Relaxed structures from a DFT study of these cases:
- tricarbonyl(2,3-dimethylbutadiene)ruthenium adsorbed on a full inhibitor layer of butanethiol (bound by BuSH → C4H9S* + ½ H2; 5.6 per nm²) on bare TiN(100)
- the reaction [C4H9S]* + Ru(dmbd)(CO)3 → [C4H9S]Ru(dmbd)(CO)2* + CO (Ru(dmbd)(CO)3 = tricarbonyl(2,3-dimethylbutadiene)ruthenium) at a full inhibitor layer of butanethiol (bound by BuSH → C4H9S* + ½ H2; 5.6 per nm²) on bare TiN(100)
- the reaction Ru(dmbd)(CO)3 → Ru(dmbd)(CO)2* + CO* (Ru(dmbd)(CO)3 = tricarbonyl(2,3-dimethylbutadiene)ruthenium) at a full inhibitor layer of butanethiol (bound by BuSH → C4H9S* + ½ H2; 5.6 per nm²) on bare TiN(100)
- the reaction Ru(dmbd)(CO)3 → Ru(CO)3* + dmbd* (Ru(dmbd)(CO)3 = tricarbonyl(2,3-dimethylbutadiene)ruthenium) at a full inhibitor layer of butanethiol (bound by BuSH → C4H9S* + ½ H2; 5.6 per nm²) on bare TiN(100)
- tricarbonyl(2,3-dimethylbutadiene)ruthenium adsorbed on a full inhibitor layer of butanethiol (bound by BuSH → C4H9S* + ½ H2; 5.6 per nm²), less one molecule per cell, on bare TiN(100)
- the reaction Ru(dmbd)(CO)3 → Ru(dmbd)(CO)2* + CO* (Ru(dmbd)(CO)3 = tricarbonyl(2,3-dimethylbutadiene)ruthenium) at a full inhibitor layer of butanethiol (bound by BuSH → C4H9S* + ½ H2; 5.6 per nm²), less one molecule per cell, on bare TiN(100)
- the reaction [C4H9S]* + Ru(dmbd)(CO)3 → [C4H9S]Ru(dmbd)(CO)2* + CO (Ru(dmbd)(CO)3 = tricarbonyl(2,3-dimethylbutadiene)ruthenium) at a full inhibitor layer of butanethiol (bound by BuSH → C4H9S* + ½ H2; 5.6 per nm²), less one molecule per cell, on bare TiN(100)
- the reaction Ru(dmbd)(CO)3 → Ru(CO)3* + dmbd* (Ru(dmbd)(CO)3 = tricarbonyl(2,3-dimethylbutadiene)ruthenium) at a full inhibitor layer of butanethiol (bound by BuSH → C4H9S* + ½ H2; 5.6 per nm²), less one molecule per cell, on bare TiN(100)

They can include metastable forms and reference structures, such as a clean host or a free molecule. Learned potentials proposed many of the starting structures, and made any amorphous part.

A slab (C49H100N80O3RuS10Ti80), relaxed in r2SCAN+rVV10 with the first 80 atoms held:
323
Lattice="13.3585 0 0 0 13.3585 0 0 0 32.5" pbc="T T F"
N 0 0 6
N 6.679 0 6
Ti 4.676 0.668 6
Ti 11.355 0.668 6
N 2.672 1.336 6
N 9.351 1.336 6
Ti 0.668 2.004 6
Ti 7.347 2.004 6
N 5.343 2.672 6
N 12.023 2.672 6
Ti 3.34 3.34 6
Ti 10.019 3.34 6
N 1.336 4.008 6
N 8.015 4.008 6
Ti 6.011 4.676 6
Ti 12.691 4.676 6
N 4.008 5.343 6
N 10.687 5.343 6
Ti 2.004 6.011 6
Ti 8.683 6.011 6
N 0 6.679 6
N 6.679 6.679 6
Ti 4.676 7.347 6
Ti 11.355 7.347 6
N 2.672 8.015 6
N 9.351 8.015 6
Ti 0.668 8.683 6
Ti 7.347 8.683 6
N 5.343 9.351 6
N 12.023 9.351 6
Ti 3.34 10.019 6
Ti 10.019 10.019 6
N 1.336 10.687 6
N 8.015 10.687 6
Ti 6.011 11.355 6
Ti 12.691 11.355 6
N 4.008 12.023 6
N 10.687 12.023 6
Ti 2.004 12.691 6
Ti 8.683 12.691 6
Ti 0 0 8.112
Ti 6.679 0 8.112
N 4.676 0.668 8.112
N 11.355 0.668 8.112
Ti 2.672 1.336 8.112
Ti 9.351 1.336 8.112
N 0.668 2.004 8.112
N 7.347 2.004 8.112
Ti 5.343 2.672 8.112
Ti 12.023 2.672 8.112
N 3.34 3.34 8.112
N 10.019 3.34 8.112
Ti 1.336 4.008 8.112
Ti 8.015 4.008 8.112
N 6.011 4.676 8.112
N 12.691 4.676 8.112
Ti 4.008 5.343 8.112
Ti 10.687 5.343 8.112
N 2.004 6.011 8.112
N 8.683 6.011 8.112
Ti 0 6.679 8.112
Ti 6.679 6.679 8.112
N 4.676 7.347 8.112
N 11.355 7.347 8.112
Ti 2.672 8.015 8.112
Ti 9.351 8.015 8.112
N 0.668 8.683 8.112
N 7.347 8.683 8.112
Ti 5.343 9.351 8.112
Ti 12.023 9.351 8.112
N 3.34 10.019 8.112
N 10.019 10.019 8.112
Ti 1.336 10.687 8.112
Ti 8.015 10.687 8.112
N 6.011 11.355 8.112
N 12.691 11.355 8.112
Ti 4.008 12.023 8.112
Ti 10.687 12.023 8.112
N 2.004 12.691 8.112
N 8.683 12.691 8.112
Ti 4.663 0.661 10.235
Ti 11.366 0.674 10.223
Ti 0.655 1.997 10.235
Ti 7.358 2.009 10.224
Ti 3.351 3.345 10.223
Ti 10.006 3.333 10.236
Ti 5.998 4.668 10.235
Ti 12.702 4.681 10.223
Ti 1.99 6.004 10.235
Ti 8.694 6.016 10.223
Ti 11.342 7.34 10.235
Ti 4.687 7.353 10.224
Ti 0.679 8.689 10.223
Ti 7.334 8.676 10.235
Ti 3.326 10.012 10.235
Ti 10.031 10.025 10.222
Ti 12.678 11.348 10.235
Ti 6.022 11.36 10.224
Ti 2.015 12.696 10.223
Ti 8.67 12.684 10.235
N 6.673 0.008 10.266
N 2.666 1.344 10.266
N 9.355 1.326 10.269
N 5.347 2.662 10.269
N 12.016 2.68 10.267
N 1.34 3.998 10.269
N 8.009 4.016 10.266
N 10.69 5.333 10.269
N 4.001 5.352 10.266
N 6.683 6.669 10.269
N 13.352 6.687 10.266
N 2.675 8.005 10.268
N 9.345 8.023 10.265
N 12.027 9.341 10.268
N 5.337 9.359 10.266
N 1.33 10.695 10.266
N 8.019 10.677 10.268
N 4.011 12.013 10.269
N 10.681 12.031 10.266
N 0.004 13.349 10.269
N 4.608 0.636 12.293
N 11.413 0.698 12.257
N 0.6 1.972 12.294
N 7.405 2.033 12.259
N 9.951 3.308 12.294
N 3.398 3.37 12.257
N 5.943 4.643 12.292
N 12.749 4.705 12.257
N 1.935 5.979 12.292
N 8.741 6.041 12.259
N 11.287 7.315 12.292
N 4.734 7.377 12.258
N 0.727 8.713 12.257
N 7.279 8.651 12.292
N 3.271 9.987 12.291
N 10.08 10.05 12.253
N 12.623 11.323 12.293
N 6.07 11.384 12.26
N 2.062 12.721 12.257
N 8.616 12.659 12.293
Ti 6.671 0.022 12.376
Ti 9.365 1.313 12.371
Ti 2.663 1.358 12.376
Ti 5.357 2.648 12.371
Ti 12.014 2.695 12.377
Ti 1.35 3.984 12.371
Ti 8.006 4.03 12.376
Ti 10.701 5.32 12.372
Ti 3.998 5.366 12.375
Ti 6.693 6.656 12.372
Ti 13.349 6.702 12.375
Ti 2.685 7.992 12.371
Ti 9.344 8.036 12.373
Ti 12.037 9.329 12.371
Ti 5.334 9.374 12.376
Ti 1.327 10.71 12.375
Ti 8.03 10.664 12.369
Ti 4.022 12 12.371
Ti 10.679 12.046 12.375
Ti 0.014 13.336 12.371
S 10.279 0.079 14.516
S 6.267 1.412 14.517
S 2.265 2.749 14.515
S 11.613 4.092 14.516
S 7.595 5.417 14.516
S 3.59 6.759 14.513
S 12.943 8.099 14.511
S 8.948 9.427 14.502
S 4.918 10.763 14.515
S 0.925 12.108 14.513
H 6.77 8.598 15.128
H 4.085 0.601 15.17
H 0.088 1.931 15.172
H 9.432 3.284 15.172
H 5.412 4.604 15.16
H 1.407 5.944 15.152
H 10.76 7.293 15.164
H 2.724 9.971 15.151
H 12.106 11.292 15.171
H 8.098 12.629 15.17
C 5.043 0.74 15.685
C 1.044 2.078 15.686
C 10.388 3.43 15.688
C 6.365 4.75 15.681
C 2.36 6.089 15.674
C 11.715 7.438 15.681
C 7.719 8.749 15.654
C 3.679 10.098 15.672
C 13.063 11.438 15.685
C 9.055 12.769 15.685
H 1.404 1.09 15.985
H 10.745 2.444 15.993
H 6.722 3.764 15.984
H 2.716 5.101 15.974
H 12.071 6.451 15.986
H 8.078 7.764 15.961
H 4.022 9.102 15.962
H 0.064 10.451 15.984
H 9.41 11.78 15.984
H 5.398 13.108 15.977
H 5.778 6.623 16.547
H 1.77 7.957 16.549
H 11.131 9.313 16.545
H 7.144 10.629 16.51
H 8.484 1.286 16.556
H 4.452 2.6 16.578
H 0.461 3.947 16.564
H 9.805 5.306 16.555
H 3.096 11.958 16.567
H 12.483 13.309 16.562
C 8.896 0.328 16.888
C 4.885 1.647 16.896
C 0.881 2.991 16.892
C 10.224 4.351 16.889
C 6.195 5.669 16.882
C 2.188 7.001 16.879
C 11.555 8.361 16.879
C 7.534 9.665 16.851
C 3.525 11.003 16.885
C 12.9 12.352 16.89
H 9.886 0.538 17.311
H 5.877 1.871 17.306
H 1.87 3.207 17.313
H 11.213 4.569 17.31
H 7.183 5.886 17.307
H 3.174 7.217 17.307
H 12.547 8.583 17.291
H 8.512 9.861 17.308
H 4.519 11.224 17.291
H 0.531 12.565 17.314
H 5.62 8.885 17.439
H 8.351 3.53 17.55
H 4.316 4.856 17.545
H 0.314 6.169 17.526
H 11.025 11.529 17.545
H 7.014 12.882 17.546
H 3.027 0.805 17.582
H 12.366 2.167 17.553
H 9.689 7.541 17.571
H 1.668 10.168 17.581
C 6.599 9.071 17.895
C 4.024 1.02 17.987
C 13.357 2.38 17.974
C 9.34 3.745 17.972
C 5.308 5.064 17.965
C 1.3 6.386 17.954
C 10.684 7.759 17.976
C 2.666 10.382 17.98
C 12.014 11.739 17.968
C 8.004 13.089 17.97
H 6.978 8.094 18.211
H 4.449 0.05 18.267
H 0.413 1.411 18.27
H 9.755 2.778 18.274
H 5.718 4.094 18.264
H 1.717 5.418 18.252
H 11.104 6.794 18.279
H 3.09 9.414 18.267
H 12.427 10.768 18.263
H 8.409 12.117 18.277
H 6.127 10.973 18.831
H 11.45 0.237 18.95
H 7.483 1.618 18.91
H 12.788 4.238 18.947
H 8.768 5.61 18.939
H 4.755 6.931 18.938
H 0.723 8.242 18.925
H 10.118 9.625 18.938
H 3.459 2.865 18.989
H 2.11 12.235 18.975
C 6.442 9.964 19.115
C 7.864 0.633 19.189
C 3.897 1.893 19.229
C 13.214 3.265 19.204
C 9.193 4.637 19.198
C 5.173 5.954 19.194
C 1.147 7.269 19.184
C 10.556 8.658 19.2
C 2.547 11.262 19.217
C 11.867 12.618 19.203
H 11.535 8.852 19.646
H 7.392 10.05 19.649
H 8.829 0.782 19.681
H 4.876 2.077 19.679
H 0.826 3.447 19.672
H 10.162 4.82 19.669
H 6.148 6.126 19.658
H 2.113 7.451 19.661
H 3.531 11.445 19.659
H 12.836 12.79 19.68
H 5.704 9.565 19.812
H 7.175 0.209 19.924
H 8.54 4.181 19.947
H 4.521 5.5 19.945
H 0.491 6.806 19.926
H 11.209 12.154 19.942
H 3.265 1.418 19.983
H 12.564 2.803 19.952
H 9.924 8.196 19.961
H 1.925 10.79 19.98
H 5.848 11.936 21.127
H 7.916 11.564 21.15
O 7.861 7.392 21.323
O 3.609 8.737 21.498
H 9.134 10.517 21.894
C 7.201 8.018 22.023
C 4.562 8.844 22.129
C 8.401 11.302 22.088
H 4.386 12.046 22.112
C 5.47 12.164 22.123
H 5.683 13.217 22.332
H 8.953 12.183 22.432
Ru 6.13 9.081 23.192
C 7.44 10.881 23.158
C 6.078 11.3 23.189
H 8.842 9.552 24.101
C 7.856 9.992 24.209
H 4.221 10.995 24.23
C 5.286 10.801 24.28
C 5.771 7.775 24.539
H 7.577 10.195 25.236
H 5.687 10.801 25.286
O 5.571 7.031 25.386

A slab (C49H100N80O3RuS10Ti80), relaxed in r2SCAN+rVV10 with the first 80 atoms held:
323
Lattice="13.3585 0 0 0 13.3585 0 0 0 32.5" pbc="T T F"
N 0 0 6
N 6.679 0 6
Ti 4.676 0.668 6
Ti 11.355 0.668 6
N 2.672 1.336 6
N 9.351 1.336 6
Ti 0.668 2.004 6
Ti 7.347 2.004 6
N 5.343 2.672 6
N 12.023 2.672 6
Ti 3.34 3.34 6
Ti 10.019 3.34 6
N 1.336 4.008 6
N 8.015 4.008 6
Ti 6.011 4.676 6
Ti 12.691 4.676 6
N 4.008 5.343 6
N 10.687 5.343 6
Ti 2.004 6.011 6
Ti 8.683 6.011 6
N 0 6.679 6
N 6.679 6.679 6
Ti 4.676 7.347 6
Ti 11.355 7.347 6
N 2.672 8.015 6
N 9.351 8.015 6
Ti 0.668 8.683 6
Ti 7.347 8.683 6
N 5.343 9.351 6
N 12.023 9.351 6
Ti 3.34 10.019 6
Ti 10.019 10.019 6
N 1.336 10.687 6
N 8.015 10.687 6
Ti 6.011 11.355 6
Ti 12.691 11.355 6
N 4.008 12.023 6
N 10.687 12.023 6
Ti 2.004 12.691 6
Ti 8.683 12.691 6
Ti 0 0 8.112
Ti 6.679 0 8.112
N 4.676 0.668 8.112
N 11.355 0.668 8.112
Ti 2.672 1.336 8.112
Ti 9.351 1.336 8.112
N 0.668 2.004 8.112
N 7.347 2.004 8.112
Ti 5.343 2.672 8.112
Ti 12.023 2.672 8.112
N 3.34 3.34 8.112
N 10.019 3.34 8.112
Ti 1.336 4.008 8.112
Ti 8.015 4.008 8.112
N 6.011 4.676 8.112
N 12.691 4.676 8.112
Ti 4.008 5.343 8.112
Ti 10.687 5.343 8.112
N 2.004 6.011 8.112
N 8.683 6.011 8.112
Ti 0 6.679 8.112
Ti 6.679 6.679 8.112
N 4.676 7.347 8.112
N 11.355 7.347 8.112
Ti 2.672 8.015 8.112
Ti 9.351 8.015 8.112
N 0.668 8.683 8.112
N 7.347 8.683 8.112
Ti 5.343 9.351 8.112
Ti 12.023 9.351 8.112
N 3.34 10.019 8.112
N 10.019 10.019 8.112
Ti 1.336 10.687 8.112
Ti 8.015 10.687 8.112
N 6.011 11.355 8.112
N 12.691 11.355 8.112
Ti 4.008 12.023 8.112
Ti 10.687 12.023 8.112
N 2.004 12.691 8.112
N 8.683 12.691 8.112
Ti 4.662 0.661 10.235
Ti 11.366 0.674 10.223
Ti 0.655 1.997 10.235
Ti 7.359 2.009 10.224
Ti 3.351 3.345 10.224
Ti 10.005 3.332 10.236
Ti 5.998 4.668 10.235
Ti 12.702 4.681 10.224
Ti 1.99 6.004 10.235
Ti 8.694 6.016 10.224
Ti 11.342 7.34 10.234
Ti 4.687 7.353 10.224
Ti 0.68 8.689 10.223
Ti 7.333 8.676 10.235
Ti 3.326 10.012 10.235
Ti 10.031 10.025 10.223
Ti 12.677 11.348 10.235
Ti 6.023 11.36 10.224
Ti 2.016 12.696 10.223
Ti 8.67 12.684 10.235
N 6.673 0.008 10.267
N 2.666 1.344 10.266
N 9.355 1.326 10.269
N 5.347 2.661 10.269
N 12.016 2.68 10.267
N 1.34 3.997 10.269
N 8.009 4.016 10.267
N 10.691 5.333 10.269
N 4.001 5.352 10.266
N 6.683 6.669 10.269
N 13.352 6.688 10.266
N 2.676 8.005 10.269
N 9.345 8.023 10.265
N 12.027 9.341 10.268
N 5.337 9.359 10.266
N 1.33 10.695 10.266
N 8.019 10.677 10.269
N 4.011 12.012 10.269
N 10.681 12.032 10.266
N 0.004 13.348 10.269
N 4.608 0.636 12.293
N 11.413 0.698 12.257
N 0.6 1.972 12.293
N 7.405 2.033 12.259
N 9.951 3.308 12.293
N 3.398 3.369 12.257
N 5.943 4.643 12.292
N 12.749 4.705 12.257
N 1.935 5.979 12.292
N 8.741 6.041 12.259
N 11.287 7.315 12.291
N 4.734 7.377 12.258
N 0.727 8.713 12.257
N 7.279 8.651 12.291
N 3.271 9.987 12.29
N 10.08 10.05 12.253
N 12.623 11.323 12.292
N 6.07 11.384 12.259
N 2.062 12.721 12.257
N 8.616 12.659 12.293
Ti 6.67 0.023 12.376
Ti 9.365 1.313 12.372
Ti 2.663 1.358 12.376
Ti 5.357 2.648 12.372
Ti 12.014 2.695 12.376
Ti 1.35 3.984 12.372
Ti 8.006 4.03 12.377
Ti 10.701 5.32 12.373
Ti 3.998 5.366 12.376
Ti 6.693 6.656 12.372
Ti 13.349 6.702 12.375
Ti 2.685 7.992 12.372
Ti 9.343 8.037 12.373
Ti 12.037 9.329 12.371
Ti 5.334 9.374 12.376
Ti 1.327 10.71 12.375
Ti 8.029 10.664 12.369
Ti 4.022 12 12.372
Ti 10.679 12.046 12.375
Ti 0.014 13.336 12.372
S 10.278 0.08 14.516
S 6.266 1.413 14.518
S 2.263 2.748 14.516
S 11.612 4.092 14.516
S 7.595 5.419 14.517
S 3.589 6.758 14.513
S 12.94 8.099 14.512
S 8.945 9.428 14.502
S 4.919 10.763 14.516
S 0.924 12.106 14.514
H 1.405 5.944 15.149
H 6.765 8.603 15.13
H 4.084 0.604 15.171
H 0.084 1.933 15.17
H 9.43 3.286 15.172
H 5.411 4.607 15.162
H 10.755 7.296 15.161
H 2.727 9.967 15.154
H 12.103 11.294 15.169
H 8.096 12.632 15.17
C 5.042 0.741 15.685
C 1.041 2.077 15.685
C 10.386 3.43 15.688
C 6.365 4.753 15.682
C 2.357 6.088 15.672
C 11.71 7.438 15.679
C 7.715 8.752 15.655
C 3.683 10.095 15.674
C 13.06 11.437 15.684
C 9.053 12.771 15.685
H 1.399 1.088 15.982
H 10.742 2.442 15.991
H 6.721 3.766 15.986
H 2.712 5.1 15.972
H 12.063 6.45 15.982
H 8.072 7.766 15.961
H 4.028 9.101 15.964
H 0.059 10.448 15.981
H 9.406 11.781 15.983
H 5.396 13.108 15.977
H 5.781 6.627 16.549
H 1.771 7.958 16.549
H 11.133 9.314 16.545
H 7.14 10.631 16.514
H 8.488 1.288 16.559
H 4.458 2.603 16.579
H 0.463 3.946 16.565
H 9.809 5.306 16.556
H 3.104 11.958 16.567
H 12.485 13.308 16.564
C 8.896 0.328 16.889
C 4.885 1.647 16.897
C 0.879 2.988 16.892
C 10.224 4.349 16.889
C 6.197 5.671 16.884
C 2.184 6.999 16.878
C 11.55 8.359 16.879
C 7.536 9.668 16.853
C 3.528 11.001 16.886
C 12.899 12.349 16.891
H 9.886 0.534 17.314
H 5.877 1.867 17.31
H 1.869 3.201 17.314
H 11.214 4.563 17.311
H 7.184 5.887 17.309
H 3.169 7.21 17.311
H 12.541 8.575 17.296
H 8.516 9.868 17.302
H 4.521 11.218 17.297
H 0.53 12.558 17.315
H 8.347 3.536 17.549
H 4.316 4.861 17.545
H 0.302 6.177 17.515
H 5.628 8.884 17.461
H 11.02 11.533 17.544
H 7.01 12.89 17.545
H 3.022 0.815 17.576
H 12.361 2.172 17.552
H 9.677 7.547 17.559
H 1.664 10.174 17.574
C 1.288 6.385 17.948
C 6.612 9.073 17.907
C 4.018 1.024 17.985
C 13.353 2.378 17.972
C 9.337 3.746 17.972
C 5.307 5.069 17.966
C 10.671 7.759 17.97
C 2.662 10.384 17.978
C 12.01 11.737 17.968
C 8.001 13.09 17.969
H 1.697 5.414 18.243
H 6.997 8.097 18.22
H 4.437 0.051 18.265
H 0.404 1.406 18.266
H 9.748 2.776 18.271
H 5.716 4.098 18.266
H 11.084 6.79 18.272
H 3.08 9.414 18.268
H 12.419 10.764 18.26
H 8.401 12.116 18.273
H 6.128 10.97 18.847
H 7.489 1.618 18.918
H 8.775 5.612 18.941
H 4.754 6.937 18.936
H 0.728 8.244 18.925
H 10.115 9.627 18.935
H 11.456 0.236 18.954
H 3.463 2.872 18.987
H 12.794 4.237 18.952
H 2.113 12.241 18.968
C 6.465 9.968 19.127
C 7.865 0.63 19.192
C 3.892 1.895 19.227
C 13.215 3.26 19.206
C 9.194 4.636 19.199
C 5.171 5.96 19.195
C 1.138 7.264 19.182
C 10.54 8.653 19.197
C 2.542 11.266 19.214
C 11.869 12.614 19.205
H 7.424 10.07 19.642
H 8.831 0.772 19.684
H 4.87 2.071 19.683
H 0.829 3.435 19.674
H 10.164 4.813 19.671
H 6.145 6.131 19.661
H 2.103 7.431 19.665
H 11.517 8.835 19.653
H 3.525 11.442 19.66
H 12.839 12.78 19.681
H 5.747 9.559 19.84
H 7.175 0.206 19.925
H 8.539 4.182 19.946
H 4.516 5.507 19.943
H 0.472 6.806 19.917
H 9.897 8.196 19.95
H 11.209 12.152 19.944
H 3.252 1.425 19.978
H 12.563 2.8 19.952
H 1.911 10.799 19.974
H 5.827 11.964 21.138
H 7.882 11.567 21.203
O 7.837 7.415 21.367
O 3.567 8.746 21.455
H 9.089 10.533 21.982
C 7.155 8.035 22.05
C 4.51 8.854 22.101
H 4.331 12.043 22.074
C 5.412 12.175 22.123
C 8.346 11.313 22.153
H 5.603 13.228 22.351
H 8.882 12.199 22.508
Ru 6.053 9.089 23.202
C 7.36 10.889 23.2
C 5.996 11.307 23.199
H 8.74 9.563 24.178
H 4.115 10.998 24.195
C 7.751 10.001 24.263
C 5.179 10.804 24.272
C 5.664 7.777 24.54
H 7.451 10.212 25.282
H 5.556 10.813 25.287
O 5.445 7.028 25.377
